Relaxed point defects in P2GeZn (I-42d)

Each is one defect in a periodic cell, named by the atoms that it adds and removes. Nearby atoms may have rearranged, and its site needn't be the most stable one. Unless it was free, the lattice is the bulk crystal's, which may come from another functional.

One P vacancy (Ge12P23Zn12, charge -3), loosely relaxed in r2SCAN:
47
Lattice="2.7228 -8.1684 -5.3663 2.7228 8.1684 -5.3663 8.1684 -2.7228 5.3663" pbc="T T T"
Ge 5.397 -2.76 -8.001
P 6.815 -1.25 -6.877
P 4.037 1.442 -6.685
P 4.138 -4.201 -6.559
Ge 8.146 -2.609 -5.44
Zn 5.404 0.001 -5.419
Ge 2.73 -2.8 -5.339
Ge 2.928 -7.976 -5.157
Zn 5.438 -5.844 -5.021
P 6.819 -4.062 -4.111
P 6.828 1.366 -4.052
P 12.286 -4.102 -4.022
P 4.068 -1.384 -4.032
P 9.531 -1.337 -4.033
P 4.026 4.085 -4.014
Zn 5.364 -7.605 -3.176
Ge 2.952 -5.751 -2.786
Ge 8.159 -5.396 -2.704
Zn 5.426 -2.782 -2.674
Zn 10.93 -2.734 -2.669
Ge 2.707 -0.054 -2.671
Ge 8.167 0.005 -2.701
Zn 5.431 2.724 -2.701
P 6.779 -6.747 -1.382
P 6.824 -1.369 -1.359
P 4.096 1.31 -1.363
P 6.776 4.143 -1.356
P 9.508 -9.622 -1.276
P 4.037 -4.125 -1.328
P 9.561 -4.133 -1.327
P 1.315 -1.341 -1.34
P 9.498 1.348 -1.328
Zn 8.19 -8.124 -0.031
Ge 5.451 -5.396 -0.014
Zn 2.699 -2.712 -0.028
Zn 8.186 -2.748 0.017
Ge 5.444 -0.037 -0.015
Ge 10.839 -0.019 0.032
Zn 8.145 2.756 0.017
P 4.042 -1.308 1.339
P 9.636 -6.901 1.379
P 6.793 -4.099 1.365
P 9.506 -1.369 1.402
P 6.775 1.355 1.357
Zn 8.219 -5.5 2.675
Ge 5.427 -2.681 2.667
Zn 8.118 -0.019 2.781

One P vacancy (Ge12P23Zn12, charge +1), loosely relaxed in r2SCAN:
47
Lattice="2.7228 -8.1684 -5.3663 2.7228 8.1684 -5.3663 8.1684 -2.7228 5.3663" pbc="T T T"
Ge 5.412 -2.73 -8.091
Ge 5.408 2.66 -8.11
Zn 8.361 -0.207 -7.882
P 4.045 -4.07 -6.719
P 6.751 -1.391 -6.715
P 4.057 1.353 -6.745
Zn 5.656 -5.27 -5.571
Ge 8.159 -2.704 -5.368
Zn 5.402 0.01 -5.37
Ge 8.137 2.727 -5.355
Zn 5.4 5.444 -5.38
Ge 2.849 -7.977 -5.162
P 12.304 -4.055 -4.06
P 6.815 -4.056 -3.991
P 4.053 -1.368 -4.018
P 9.505 -1.358 -4.032
P 6.806 1.347 -4.033
P 4.06 4.063 -4.028
Ge 8.178 -5.447 -2.702
Zn 10.876 -2.762 -2.712
Zn 5.401 -2.719 -2.651
Ge 2.694 -0.017 -2.692
Ge 8.155 -0.008 -2.695
Zn 5.446 2.713 -2.689
Zn 10.877 2.746 -2.618
Ge 8.201 5.425 -2.63
P 6.785 -6.75 -1.368
P 4.036 -4.162 -1.386
P 4.093 1.291 -1.351
P 9.555 -9.547 -1.302
P 9.516 -4.111 -1.347
P 1.353 -1.286 -1.294
P 6.798 -1.349 -1.344
P 9.515 1.324 -1.339
P 6.784 4.104 -1.335
Zn 8.151 -8.162 -0.027
Ge 10.872 -5.436 0.007
Zn 8.163 -2.727 -0.005
Ge 5.47 -0.001 0.009
Ge 10.884 -0.003 -0.012
Zn 8.169 2.742 -0.007
P 9.538 -6.817 1.335
P 6.795 -4.096 1.34
P 4.132 -1.413 1.306
P 9.542 -1.364 1.329
P 6.798 1.367 1.343
Zn 8.143 -0.026 2.677

One P vacancy (Ge12P23Zn12, charge -1), loosely relaxed in r2SCAN:
47
Lattice="2.7228 -8.1684 -5.3663 2.7228 8.1684 -5.3663 8.1684 -2.7228 5.3663" pbc="T T T"
Ge 5.394 -2.705 -8.109
Zn 8.296 -0.09 -7.899
P 4.038 -4.064 -6.734
P 6.745 -1.371 -6.719
P 4.087 1.434 -6.742
Zn 5.625 -5.289 -5.566
Ge 8.148 -2.689 -5.364
Zn 5.377 0.037 -5.383
Zn 5.378 5.462 -5.406
Ge 2.97 -7.968 -5.272
P 12.322 -4.013 -4.087
P 6.803 -4.057 -3.993
P 4.059 -1.376 -4.038
P 9.499 -1.356 -4.003
P 6.806 1.362 -4.03
P 4.03 4.082 -4.031
Ge 3.007 -5.67 -2.773
Ge 8.172 -5.442 -2.686
Zn 10.932 -2.738 -2.674
Ge 2.67 -0.076 -2.702
Ge 8.146 0.006 -2.679
Zn 10.919 2.639 -2.722
Zn 5.407 2.718 -2.695
Ge 8.155 5.452 -2.662
Zn 5.389 -2.719 -2.628
P 1.297 -1.372 -1.387
P 4.064 1.269 -1.361
P 9.501 -9.595 -1.303
P 6.795 -6.733 -1.315
P 4.036 -4.081 -1.298
P 9.531 -4.114 -1.336
P 6.796 -1.343 -1.328
P 9.504 1.341 -1.338
P 6.759 4.109 -1.34
Zn 8.189 -8.168 0.011
Ge 10.856 -5.485 0.031
Ge 5.402 -5.383 0.015
Zn 8.154 -2.742 0.019
Ge 5.445 -0.001 0.015
Ge 10.872 -0.021 -0.017
Zn 8.182 2.77 0.003
P 4.069 -1.363 1.318
P 6.788 1.376 1.34
P 9.637 -6.916 1.381
P 6.78 -4.103 1.374
P 9.527 -1.372 1.353
Zn 8.097 -0.053 2.701

One P vacancy (Ge12P23Zn12, charge -2, atomic moments summing to 0.5 μB), loosely relaxed in r2SCAN:
47
Lattice="2.7228 -8.1684 -5.3663 2.7228 8.1684 -5.3663 8.1684 -2.7228 5.3663" pbc="T T T"
Ge 5.405 -2.749 -8.031
P 6.8 -1.28 -6.841
P 4.082 1.428 -6.717
P 4.111 -4.162 -6.607
Ge 8.139 -2.644 -5.43
Zn 5.414 0.005 -5.403
Ge 2.72 -2.788 -5.337
Ge 2.962 -8.017 -5.227
Zn 5.411 -5.683 -5.16
P 6.806 -4.068 -4.064
P 12.307 -4.077 -4.045
P 4.081 -1.387 -4.036
P 9.509 -1.357 -4.023
P 6.821 1.366 -4.034
P 4.039 4.082 -4.017
Zn 5.287 -7.758 -2.996
Ge 3.009 -5.682 -2.747
Ge 8.165 -5.414 -2.697
Zn 5.429 -2.753 -2.651
Zn 10.936 -2.738 -2.678
Ge 2.707 -0.065 -2.691
Ge 8.162 0.004 -2.691
Zn 5.41 2.713 -2.68
Zn 10.929 2.651 -2.711
P 6.767 -6.749 -1.375
P 1.323 -1.37 -1.379
P 6.772 4.127 -1.354
P 9.522 -9.61 -1.29
P 4.051 -4.086 -1.296
P 9.557 -4.132 -1.331
P 6.818 -1.353 -1.339
P 4.062 1.296 -1.338
P 9.51 1.34 -1.334
Zn 8.178 -8.16 -0.022
Ge 5.441 -5.391 0.004
Zn 2.685 -2.697 -0.014
Zn 8.182 -2.744 0.014
Ge 5.442 -0.018 0.001
Ge 10.874 -0.02 0.004
Zn 8.164 2.758 0.006
P 4.032 -1.29 1.34
P 9.645 -6.924 1.371
P 6.785 -4.087 1.369
P 9.532 -1.37 1.372
P 6.787 1.366 1.351
Ge 5.419 -2.677 2.687
Zn 8.127 -0.027 2.742

One Zn vacancy (Ge12P24Zn11, charge -2), loosely relaxed in r2SCAN:
47
Lattice="2.7228 -8.1684 -5.3663 2.7228 8.1684 -5.3663 8.1684 -2.7228 5.3663" pbc="T T T"
Ge 5.45 -0.001 -10.715
Ge 5.505 -2.709 -8.015
Zn 8.102 -0.038 -7.974
Ge 5.392 2.711 -8.017
P 4.083 -4.051 -6.707
P 6.706 -1.335 -6.569
P 4.202 1.324 -6.587
Zn 5.443 -5.45 -5.364
Ge 8.167 -2.707 -5.405
Zn 10.877 0 -5.355
Ge 2.755 2.695 -5.409
Zn 5.444 5.431 -5.369
Ge 2.76 -2.69 -5.329
Ge 8.124 2.709 -5.349
P 4.137 -1.234 -4.156
P 6.753 1.24 -4.178
P 4.055 -6.799 -4
P 6.837 -4.075 -4.035
P 12.284 -4.088 -3.998
P 9.52 -1.378 -3.999
P 4.065 4.066 -4.021
Zn 5.406 -2.66 -2.758
Zn 5.493 2.645 -2.756
Ge 8.162 -5.44 -2.684
Ge 2.74 -0.041 -2.739
Ge 8.141 0.051 -2.741
Zn 10.952 -2.68 -2.614
P 4.092 -4.089 -1.374
P 6.804 -1.324 -1.364
P 4.068 1.328 -1.357
P 6.814 4.077 -1.364
P 9.527 -9.56 -1.335
P 6.796 -6.774 -1.337
P 9.539 -4.115 -1.336
P 1.359 -1.331 -1.342
P 9.529 1.332 -1.346
Zn 8.168 -2.71 -0.017
Ge 5.429 -0.002 -0.01
Zn 8.189 2.724 0.007
P 9.55 -6.797 1.332
P 6.78 -4.078 1.328
P 9.548 -1.35 1.334
P 6.776 1.36 1.342
P 4.08 -1.352 1.359
Zn 8.164 -5.442 2.679
Ge 5.441 -2.729 2.673
Zn 8.173 0.005 2.687

One Ge vacancy (Ge11P24Zn12, charge -4), relaxed in r2SCAN:
47
Lattice="2.7228 -8.1684 -5.3663 2.7228 8.1684 -5.3663 8.1684 -2.7228 5.3663" pbc="T T T"
Ge 5.318 -2.714 -8.095
P 6.812 -1.411 -6.767
P 4.1 1.402 -6.754
P 4.085 -4.138 -6.68
Ge 2.736 -2.761 -5.378
Ge 8.165 -2.726 -5.397
Zn 5.485 0.009 -5.433
Ge 2.726 2.691 -5.369
Zn 5.377 -5.552 -5.252
P 3.877 -6.915 -4.137
P 12.44 -4.015 -4.147
P 4.112 -1.361 -4.09
P 6.846 -4.108 -4.027
P 9.522 -1.36 -4.044
P 6.852 1.373 -4.032
P 4.031 4.093 -4.026
Zn 5.364 -8.06 -2.778
Zn 10.988 -2.808 -2.788
Ge 2.836 -5.472 -2.747
Ge 8.182 -5.462 -2.668
Zn 5.447 -2.729 -2.696
Ge 8.206 0 -2.682
Zn 5.433 2.74 -2.686
Ge 2.704 -0.13 -2.643
P 4.071 1.333 -1.36
P 6.825 4.116 -1.361
P 6.789 -6.779 -1.327
P 4.064 -4.056 -1.308
P 9.552 -4.09 -1.344
P 6.81 -1.332 -1.338
P 9.557 1.362 -1.339
P 9.589 -9.696 -1.21
P 1.267 -1.16 -1.245
Zn 8.243 -8.198 -0.085
Zn 2.607 -2.646 -0.089
Ge 5.46 -5.384 -0.004
Zn 8.175 -2.73 0.038
Ge 5.402 0 0.005
Zn 8.228 2.787 0.087
P 4.034 -1.354 1.311
P 6.787 1.353 1.33
P 9.558 -6.806 1.36
P 6.755 -4.045 1.398
P 9.573 -1.382 1.383
Zn 8.282 -5.351 2.742
Ge 5.457 -2.568 2.736
Zn 8.066 -0.093 2.777

One Ge vacancy (Ge11P24Zn12, charge -3, atomic moments summing to 0.6 μB), relaxed in r2SCAN:
47
Lattice="2.7228 -8.1684 -5.3663 2.7228 8.1684 -5.3663 8.1684 -2.7228 5.3663" pbc="T T T"
Ge 5.317 -2.705 -8.087
P 6.804 -1.415 -6.751
P 4.106 1.4 -6.75
P 4.093 -4.128 -6.676
Ge 8.167 -2.725 -5.389
Zn 5.464 -0.003 -5.414
Ge 2.743 2.711 -5.387
Zn 5.385 -5.538 -5.243
P 3.889 -6.895 -4.125
P 12.442 -4.014 -4.147
P 4.082 -1.363 -4.065
P 6.843 -4.103 -4.022
P 9.527 -1.38 -4.028
P 6.84 1.361 -4.029
P 4.03 4.099 -4.012
Zn 5.355 -8.067 -2.754
Zn 10.995 -2.817 -2.774
Ge 2.838 -5.468 -2.727
Ge 8.18 -5.461 -2.665
Zn 5.445 -2.725 -2.693
Ge 2.691 -0.08 -2.661
Ge 8.203 -0.001 -2.685
Zn 5.439 2.738 -2.683
P 4.064 1.343 -1.352
P 6.826 4.111 -1.352
P 9.64 -9.68 -1.288
P 6.806 -6.805 -1.324
P 9.547 -4.091 -1.342
P 4.056 -4.038 -1.3
P 6.811 -1.333 -1.345
P 1.222 -1.182 -1.3
P 9.541 1.361 -1.338
Zn 8.258 -8.23 -0.02
Ge 10.898 -5.48 -0.016
Ge 5.443 -5.412 -0.008
Zn 8.182 -2.718 0.021
Zn 2.599 -2.626 -0.028
Ge 5.41 0.001 -0.003
Zn 8.229 2.787 0.097
P 4.054 -1.337 1.337
P 6.779 1.36 1.327
P 9.571 -6.812 1.366
P 6.763 -4.067 1.356
P 9.58 -1.356 1.351
Zn 8.223 -5.39 2.707
Ge 5.468 -2.633 2.707
Zn 8.116 -0.052 2.723

One interstitial P atom (Ge12P25Zn12, charge +1), loosely relaxed in r2SCAN:
49
Lattice="2.7228 -8.1684 -5.3663 2.7228 8.1684 -5.3663 8.1684 -2.7228 5.3663" pbc="T T T"
Ge 5.622 -2.749 -8.003
P 4.241 1.205 -6.799
P 4.136 -4.031 -6.742
P 6.859 -1.342 -6.642
Zn 5.459 -5.406 -5.368
Ge 2.787 -2.719 -5.385
Ge 2.946 2.539 -5.426
Zn 5.464 5.4 -5.387
Ge 8.152 -2.647 -5.285
Zn 5.522 -0.022 -5.304
Ge 8.134 2.724 -5.298
P 12.503 -4.133 -4.114
P 4.149 4.019 -4.059
P 4.145 -6.81 -4.032
P 6.792 -4.039 -3.991
P 4.098 -1.35 -4.017
P 9.57 -1.347 -3.963
P 6.839 1.371 -3.938
Zn 10.918 -2.855 -2.753
Zn 5.481 -8.179 -2.662
Ge 2.791 -5.474 -2.709
Ge 2.763 0.034 -2.726
Zn 5.434 2.696 -2.654
Ge 8.006 -5.416 -2.557
Zn 5.459 -2.674 -2.636
Ge 8.213 0.03 -2.629
P 9.592 -9.504 -1.371
P 1.456 -1.318 -1.377
P 9.93 1.272 -1.449
P 6.666 4.274 -1.412
P 4.109 -4.124 -1.336
P 9.537 -4.134 -1.34
P 6.831 -1.294 -1.277
P 4.07 1.349 -1.325
P 6.742 -6.794 -1.234
Ge 0.122 0.064 -0.096
Zn 8.204 -8.172 0.007
Zn 8.2 -2.726 0.002
Ge 5.328 -0.053 0.023
Zn 7.274 2.763 0.05
P 9.339 2.04 0.455
P 9.634 -6.825 1.301
P 9.59 -1.347 1.293
P 6.803 -4.079 1.353
P 4.063 -1.435 1.367
P 6.467 1.272 1.532
Zn 8.339 -5.347 2.552
Zn 8.235 0.087 2.598
Ge 5.511 -2.696 2.688

One interstitial P atom (Ge12P25Zn12, charge +3), loosely relaxed in r2SCAN:
49
Lattice="2.7228 -8.1684 -5.3663 2.7228 8.1684 -5.3663 8.1684 -2.7228 5.3663" pbc="T T T"
Ge 5.513 -2.674 -7.769
P 4.275 1.136 -6.878
P 4.074 -4.059 -6.646
P 6.907 -1.278 -6.638
Ge 2.901 2.286 -5.49
Ge 8.176 2.72 -5.359
Zn 5.469 -5.429 -5.343
Ge 2.721 -2.717 -5.324
Ge 8.144 -2.652 -5.289
Zn 5.493 -0.053 -5.282
P 3.797 4.218 -4.265
P 12.402 -4.137 -4.084
P 4.114 -6.822 -4.046
P 6.814 -4.061 -3.997
P 4.083 -1.378 -4.004
P 9.531 -1.307 -3.981
P 6.833 1.387 -4.01
Zn 5.503 -8.146 -2.721
Ge 2.785 -5.461 -2.733
Zn 10.793 -2.801 -2.698
Ge 2.756 -0.009 -2.702
Ge 8.095 -5.434 -2.625
Zn 5.437 -2.725 -2.647
Ge 8.127 0.008 -2.626
Zn 5.501 2.678 -2.625
P 6.711 4.295 -1.458
P 9.574 -9.503 -1.377
P 1.412 -1.324 -1.372
P 9.872 1.173 -1.424
P 4.053 1.388 -1.369
P 6.793 -6.805 -1.308
P 4.084 -4.136 -1.326
P 9.51 -4.144 -1.314
P 6.797 -1.34 -1.302
Zn 2.763 -2.698 -0.054
Ge 0.079 0.053 -0.092
Zn 8.192 -8.17 -0.011
Zn 8.143 -2.77 0.005
Ge 5.417 0.034 -0.045
Zn 7.579 3.117 0.244
P 9.795 1.824 0.69
P 9.575 -6.837 1.329
P 9.56 -1.44 1.314
P 4.113 -1.341 1.305
P 6.786 -4.109 1.369
P 6.696 1.357 1.406
Zn 8.287 -5.388 2.614
Ge 5.51 -2.643 2.628
Zn 8.259 0.049 2.621

One interstitial P atom (Ge12P25Zn12, charge -1), loosely relaxed in r2SCAN:
49
Lattice="2.7228 -8.1684 -5.3663 2.7228 8.1684 -5.3663 8.1684 -2.7228 5.3663" pbc="T T T"
Ge 5.467 -0.007 -10.702
Ge 5.472 -2.745 -8.04
Zn 8.162 -0.026 -8.023
P 4.107 -4.083 -6.711
P 6.78 -1.397 -6.689
P 4.012 1.414 -6.75
Zn 5.305 -0.039 -5.49
Zn 5.468 -5.463 -5.359
Ge 2.735 -2.751 -5.385
Ge 8.15 -2.756 -5.413
Zn 10.879 -0.039 -5.37
Ge 8.113 2.736 -5.363
Zn 5.483 5.381 -5.282
Ge 2.976 2.586 -5.05
P 6.612 1.374 -4.207
P 9.444 -1.38 -4.082
P 4.09 -6.805 -4.006
P 6.808 -4.084 -4.024
P 4.068 -1.408 -4.018
P 12.323 -3.969 -3.891
P 4.236 4.052 -3.816
Ge 8.01 0.051 -2.948
Ge 2.718 -5.446 -2.689
Zn 5.475 -2.709 -2.681
Zn 10.773 -2.667 -2.658
Ge 8.194 5.393 -2.667
Ge 8.079 -5.46 -2.647
Ge 2.755 -0.167 -2.54
Zn 5.534 2.611 -2.535
P 9.103 1.739 -1.917
P 4.08 -4.09 -1.363
P 6.848 -1.297 -1.394
P 9.551 -9.584 -1.328
P 6.754 -6.794 -1.289
P 9.509 -4.139 -1.336
P 4.107 1.25 -1.255
P 6.867 4.047 -1.264
P 1.336 -1.472 -1.24
P 9.158 0.751 -0.07
Zn 8.252 -2.626 -0.042
Ge 5.512 -0.026 0.06
Zn 8.172 2.886 0.283
P 6.796 -3.995 1.232
P 9.553 -6.833 1.31
P 4.135 -1.382 1.389
P 9.676 -1.523 1.512
P 6.756 1.372 1.466
Zn 8.217 -5.373 2.548
Zn 8.223 -0.051 2.69

One interstitial P atom (Ge12P25Zn12, charge -3), loosely relaxed in r2SCAN:
49
Lattice="2.7228 -8.1684 -5.3663 2.7228 8.1684 -5.3663 8.1684 -2.7228 5.3663" pbc="T T T"
Ge 5.378 2.665 -8.066
Zn 8.09 -0.093 -8.022
Ge 5.943 -3.283 -7.427
P 4.002 1.307 -6.796
P 3.966 -4.088 -6.522
P 6.82 -1.347 -6.496
Zn 10.865 -0.049 -5.388
Zn 5.385 0.096 -5.36
Ge 2.836 2.871 -5.353
Ge 8.302 -2.657 -5.28
Zn 5.313 -5.5 -5.199
P 4.952 3.323 -4.46
P 12.162 -4.135 -4.26
P 2.856 5.266 -4.238
P 6.869 -4.078 -4.05
P 6.554 1.664 -4.053
P 3.954 -6.923 -3.984
P 4.012 -1.309 -4.023
P 9.662 -1.439 -3.909
Ge 8.149 0.079 -2.913
Zn 5.498 -2.667 -2.774
Ge 8.143 -5.47 -2.688
Zn 10.983 -2.912 -2.697
Ge 2.649 0.031 -2.7
Zn 10.792 2.719 -2.693
Zn 4.892 3.137 -2.211
P 9.492 -9.501 -1.478
P 4.141 -4.092 -1.543
P 6.759 -6.823 -1.361
P 1.312 -1.353 -1.377
P 6.816 -1.275 -1.417
P 9.475 1.277 -1.419
P 6.764 4.157 -1.372
P 9.499 -4.122 -1.328
P 3.952 1.301 -1.228
Zn 8.079 2.686 -0.206
Ge 5.372 -5.436 -0.092
Zn 2.735 -2.761 -0.057
Zn 8.171 -2.623 -0.044
Ge 5.434 -0.017 -0.027
Ge 10.806 -5.436 0.078
P 6.77 -4.067 1.251
P 4.062 -1.369 1.297
P 9.59 -1.251 1.309
P 6.773 1.394 1.287
P 9.467 -6.824 1.359
Ge 5.406 -2.742 2.594
Zn 8.193 0.082 2.64
Ge 8.046 -2.701 5.259

One interstitial P atom (Ge12P25Zn12, charge +2, atomic moments summing to 0.6 μB), loosely relaxed in r2SCAN:
49
Lattice="2.7228 -8.1684 -5.3663 2.7228 8.1684 -5.3663 8.1684 -2.7228 5.3663" pbc="T T T"
Ge 5.588 -2.756 -7.956
P 4.222 1.239 -6.803
P 4.119 -4.057 -6.702
P 6.84 -1.31 -6.658
Zn 5.47 -5.442 -5.362
Ge 2.768 -2.727 -5.359
Ge 2.924 2.536 -5.406
Ge 8.132 -2.625 -5.303
Zn 5.49 -0.01 -5.304
Ge 8.169 2.725 -5.336
P 12.426 -4.139 -4.092
P 4.128 4.055 -4.059
P 4.117 -6.834 -4.037
P 6.813 -4.058 -4.012
P 4.1 -1.367 -4.018
P 9.552 -1.331 -3.977
P 6.85 1.381 -3.979
Zn 5.483 -8.173 -2.678
Ge 2.79 -5.465 -2.717
Zn 10.87 -2.809 -2.71
Zn 5.458 -2.709 -2.659
Ge 2.776 0.009 -2.713
Ge 8.162 0.009 -2.651
Zn 5.447 2.702 -2.691
Ge 8.073 -5.41 -2.598
P 6.661 4.312 -1.46
P 9.576 -9.519 -1.356
P 1.453 -1.333 -1.366
P 9.825 1.27 -1.412
P 6.782 -6.802 -1.285
P 4.111 -4.126 -1.341
P 9.541 -4.135 -1.323
P 6.832 -1.334 -1.305
P 4.09 1.36 -1.35
Ge 0.097 0.034 -0.1
Zn 8.201 -8.164 0.006
Zn 2.766 -2.747 -0.014
Zn 8.198 -2.734 0.006
Ge 5.38 -0.036 -0.033
Zn 7.357 2.937 0.098
P 9.377 1.936 0.6
P 9.604 -6.826 1.325
P 4.101 -1.38 1.345
P 9.599 -1.38 1.308
P 6.813 -4.089 1.351
P 6.59 1.273 1.477
Zn 8.303 -5.364 2.602
Ge 5.523 -2.673 2.651
Zn 8.255 0.019 2.65

One interstitial P atom (Ge12P25Zn12, charge -2, atomic moments summing to 0.5 μB), loosely relaxed in r2SCAN:
49
Lattice="2.7228 -8.1684 -5.3663 2.7228 8.1684 -5.3663 8.1684 -2.7228 5.3663" pbc="T T T"
Ge 5.399 2.68 -8.078
Zn 8.098 -0.094 -8.033
Ge 5.932 -3.291 -7.428
P 4.057 1.252 -6.833
P 3.96 -4.091 -6.531
P 6.835 -1.357 -6.512
Zn 10.86 -0.035 -5.385
Ge 2.843 2.693 -5.45
Ge 8.29 -2.663 -5.278
Zn 5.413 0.074 -5.345
Zn 5.326 -5.496 -5.214
P 4.86 3.342 -4.496
P 12.171 -4.052 -4.236
P 2.876 5.377 -4.241
P 6.863 -4.079 -4.051
P 6.522 1.695 -4.058
P 3.968 -6.913 -3.993
P 4.017 -1.314 -4.031
P 9.616 -1.393 -3.913
Zn 5.508 -2.657 -2.782
Ge 8.141 0.111 -2.843
Ge 8.13 -5.47 -2.682
Zn 10.909 -2.88 -2.702
Ge 2.662 0.016 -2.694
Zn 10.808 2.71 -2.683
Zn 4.901 3.125 -2.232
P 9.481 -9.489 -1.48
P 4.164 -4.089 -1.547
P 6.749 -6.825 -1.36
P 1.312 -1.355 -1.37
P 6.815 -1.277 -1.403
P 9.515 1.282 -1.357
P 6.772 4.141 -1.354
P 9.483 -4.125 -1.324
P 3.957 1.297 -1.234
Ge 5.369 -5.438 -0.087
Zn 2.774 -2.766 -0.105
Zn 8.092 2.692 -0.142
Zn 8.15 -2.65 -0.03
Ge 5.432 -0.016 -0.021
Ge 10.803 -5.432 0.074
P 6.76 -4.088 1.271
P 4.064 -1.381 1.297
P 9.579 -1.287 1.311
P 6.765 1.389 1.304
P 9.473 -6.825 1.363
Ge 5.406 -2.748 2.607
Zn 8.195 0.078 2.636
Ge 8.065 -2.662 5.234

One interstitial Zn atom (Ge12P24Zn13, charge +2), loosely relaxed in r2SCAN:
49
Lattice="2.7228 -8.1684 -5.3663 2.7228 8.1684 -5.3663 8.1684 -2.7228 5.3663" pbc="T T T"
Zn 8.166 0.002 -8.018
Ge 5.426 2.728 -8.02
Ge 5.427 -2.747 -7.914
P 4.044 -4.094 -6.656
P 6.837 -1.406 -6.677
P 4.098 1.312 -6.721
Zn 5.445 -0.051 -5.364
Zn 10.864 0.023 -5.351
Ge 8.152 2.713 -5.361
Ge 2.744 -8.022 -5.337
Zn 5.454 -5.444 -5.345
Ge 8.169 -2.76 -5.344
P 6.794 1.345 -4.05
P 4.092 -6.763 -3.96
P 6.823 -4.098 -4.008
P 12.31 -4.073 -4
P 4.08 -1.406 -4.019
P 9.502 -1.37 -4.038
P 3.996 4.042 -4.005
Ge 8.082 -0.072 -2.752
Ge 8.149 -5.465 -2.677
Zn 5.437 -2.76 -2.659
Zn 10.801 -2.716 -2.651
Ge 2.783 0.004 -2.739
Zn 5.501 2.677 -2.643
P 9.502 -9.517 -1.325
P 6.79 -6.784 -1.324
P 4.058 -4.112 -1.313
P 9.513 -4.142 -1.331
P 6.789 -1.37 -1.325
P 1.373 -1.247 -1.322
P 9.492 1.206 -1.349
P 4.072 1.336 -1.331
P 6.813 4.107 -1.346
Zn 10.862 2.703 -0.097
Ge 10.863 -5.459 0.028
Zn 8.142 -2.78 -0.001
Zn 2.776 -2.695 0.029
Ge 10.848 -0.175 0.003
Ge 5.446 -0.007 0.002
Zn 8.1 2.675 0.004
P 9.534 -6.82 1.368
P 6.749 -4.095 1.363
P 9.492 -1.433 1.371
P 4.1 -1.336 1.377
P 6.775 1.336 1.372
Zn 8.153 -5.447 2.63
Ge 5.445 -2.709 2.694
Zn 8.167 -0.009 2.696

One interstitial Ge atom (Ge13P24Zn12, charge +2), loosely relaxed in r2SCAN:
49
Lattice="2.7228 -8.1684 -5.3663 2.7228 8.1684 -5.3663 8.1684 -2.7228 5.3663" pbc="T T T"
Ge 5.585 -2.655 -7.975
P 4.198 1.318 -6.792
P 4.11 -4.039 -6.686
P 6.892 -1.292 -6.663
Ge 2.876 2.633 -5.469
Zn 5.488 -5.464 -5.368
Ge 2.724 -2.7 -5.345
Ge 8.187 -2.672 -5.344
Zn 5.484 0.013 -5.34
P 4.114 4.09 -4.054
P 4.102 -6.808 -4.047
P 6.835 -4.058 -4.041
P 12.322 -4.075 -4.016
P 4.092 -1.348 -4.033
P 9.545 -1.342 -4.005
P 6.862 1.386 -4.038
Zn 5.505 -8.128 -2.711
Ge 2.784 -5.431 -2.725
Ge 8.169 -5.37 -2.66
Zn 5.451 -2.718 -2.692
Zn 10.9 -2.727 -2.696
Ge 2.763 -0.008 -2.682
Ge 8.165 -0.005 -2.711
Zn 5.439 2.688 -2.736
P 6.701 4.209 -1.47
P 6.841 -6.763 -1.355
P 4.108 -4.101 -1.35
P 1.388 -1.336 -1.363
P 6.829 -1.345 -1.366
P 9.591 1.305 -1.383
P 4.106 1.354 -1.364
P 9.438 -9.635 -1.25
P 9.558 -4.078 -1.329
Zn 8.055 2.953 -0.199
Ge 5.464 -0.011 -0.068
Zn 8.157 -8.122 0.027
Ge 5.474 -5.431 -0.023
Zn 2.76 -2.704 -0.029
Zn 8.164 -2.715 -0.012
Ge 0.053 -0.012 -0.013
P 9.569 -6.802 1.343
P 6.805 -4.077 1.333
P 9.591 -1.375 1.314
P 4.127 -1.32 1.303
P 6.747 1.406 1.32
Ge 9.256 1.361 1.295
Ge 5.447 -2.703 2.61
Zn 8.203 -5.411 2.656
Zn 8.055 -0.17 2.864

One interstitial Ge atom (Ge13P24Zn12, charge +1, atomic moments summing to 0.5 μB), loosely relaxed in r2SCAN:
49
Lattice="2.7228 -8.1684 -5.3663 2.7228 8.1684 -5.3663 8.1684 -2.7228 5.3663" pbc="T T T"
Ge 5.501 -2.708 -8.06
P 4.181 1.328 -6.767
P 4.105 -4.058 -6.684
P 6.851 -1.334 -6.726
Ge 2.788 -8.142 -5.357
Zn 5.512 -5.441 -5.37
Ge 8.163 -2.664 -5.371
Zn 5.495 -0.016 -5.362
Ge 2.843 2.652 -5.445
Ge 2.752 -2.708 -5.346
P 12.312 -4.04 -4.052
P 4.11 4.074 -4.062
P 4.124 -6.769 -4.041
P 6.844 -4.044 -4.029
P 4.129 -1.378 -4.026
P 9.528 -1.342 -4.022
P 6.856 1.367 -4.04
Zn 5.495 -8.128 -2.701
Ge 2.789 -5.43 -2.697
Ge 8.18 -5.354 -2.661
Zn 5.476 -2.719 -2.68
Zn 10.908 -2.714 -2.704
Ge 2.782 -0.04 -2.692
Ge 8.174 -0.005 -2.707
Zn 5.44 2.688 -2.741
P 6.704 4.198 -1.469
P 6.838 -6.75 -1.352
P 4.113 1.348 -1.362
P 9.599 1.324 -1.413
P 4.117 -4.084 -1.34
P 9.582 -4.067 -1.321
P 1.385 -1.327 -1.341
P 6.845 -1.345 -1.348
P 9.42 -9.625 -1.234
Zn 8.162 3.011 -0.259
Ge 5.468 -0.008 -0.059
Zn 8.154 -8.105 0.04
Ge 5.466 -5.433 -0.014
Zn 2.748 -2.706 -0.016
Zn 8.196 -2.705 0.011
Ge 9.053 1.268 1.237
P 6.803 -4.068 1.328
P 4.124 -1.318 1.307
P 6.738 1.401 1.328
P 9.589 -6.797 1.353
P 9.595 -1.374 1.368
Zn 8.221 -5.395 2.648
Ge 5.442 -2.701 2.613
Zn 8.105 -0.218 2.937
